Relaxed structures: Pnma YScO3(100) on Fm-3m NaCl(110)

1 cell of YScO3(100) on 2 of NaCl(110), with [001] along [001]; the film is strained by +2.5% and −0.5% in the plane and −0.6% along its normal. The learned potential PET-MAD placed the film on the substrate, for up to three pairs of terminations. DFT then relaxed up to 6 Å on each side of the interface, with the rest of the substrate held and the rest of the film rigid, and the same atoms of each slab alone.

The strained slab of Pnma YScO3(100) alone (42 O, 14 Sc and 14 Y atoms), relaxed in r2SCAN+rVV10:
70
Lattice="0 5.5514 0 -7.8509 0 0 0 0 32" pbc="T T F"
O -3.761 0.128 6.717
O -0.128 0.128 6.72
O -1.944 3.072 7.129
Y -5.869 0.779 7.407
Sc -3.786 3.858 7.556
Sc -0.102 3.858 7.557
Y -1.946 0.989 7.685
O -5.869 4.193 7.72
O -7.306 2.069 8.626
O -4.43 2.069 8.626
O -3.415 4.707 9.308
O -0.471 4.704 9.311
O -1.943 1.628 9.954
Y -5.87 3.524 9.961
Sc -3.886 0.925 10.319
Sc -0.001 0.924 10.315
O -5.868 0.199 10.531
Y -1.945 3.759 10.695
O -7.303 2.577 11.453
O -4.437 2.579 11.451
O -3.373 5.379 12.063
O -0.496 5.379 12.066
Y -5.877 0.986 12.821
O -1.948 2.95 12.834
Sc -7.832 3.671 13.16
Sc -3.908 3.672 13.16
Y -1.936 0.807 13.496
O -5.868 4.39 13.486
O -7.317 1.961 14.251
O -4.44 1.965 14.255
O -3.392 4.737 14.908
O -0.514 4.737 14.905
O -1.942 1.613 15.674
Y -5.863 3.579 15.664
Sc -7.831 0.893 15.998
Sc -3.906 0.894 15.999
O -5.872 0.173 16.325
Y -1.952 3.761 16.337
O -7.296 2.6 17.098
O -4.422 2.604 17.093
O -3.373 5.379 17.743
O -0.496 5.379 17.747
Y -5.877 0.986 18.501
O -1.948 2.95 18.514
Sc -7.832 3.671 18.84
Sc -3.908 3.672 18.841
Y -1.936 0.807 19.176
O -5.868 4.39 19.167
O -7.317 1.961 19.932
O -4.44 1.965 19.936
O -3.377 4.762 20.542
O -0.511 4.763 20.541
Y -5.869 3.579 21.313
O -1.947 1.588 21.444
Sc -7.814 0.862 21.682
Sc -3.928 0.863 21.678
O -5.871 0.163 22.044
Y -1.945 3.819 22.032
O -7.342 2.632 22.691
O -4.401 2.631 22.693
O -3.378 5.27 23.366
O -0.515 5.27 23.365
Y -5.869 0.791 24.322
O -1.945 3.13 24.265
Sc -7.716 3.472 24.443
Sc -4.024 3.472 24.445
Y -1.946 1 24.59
O -5.87 4.256 24.866
O -7.692 1.648 25.282
O -4.05 1.649 25.288
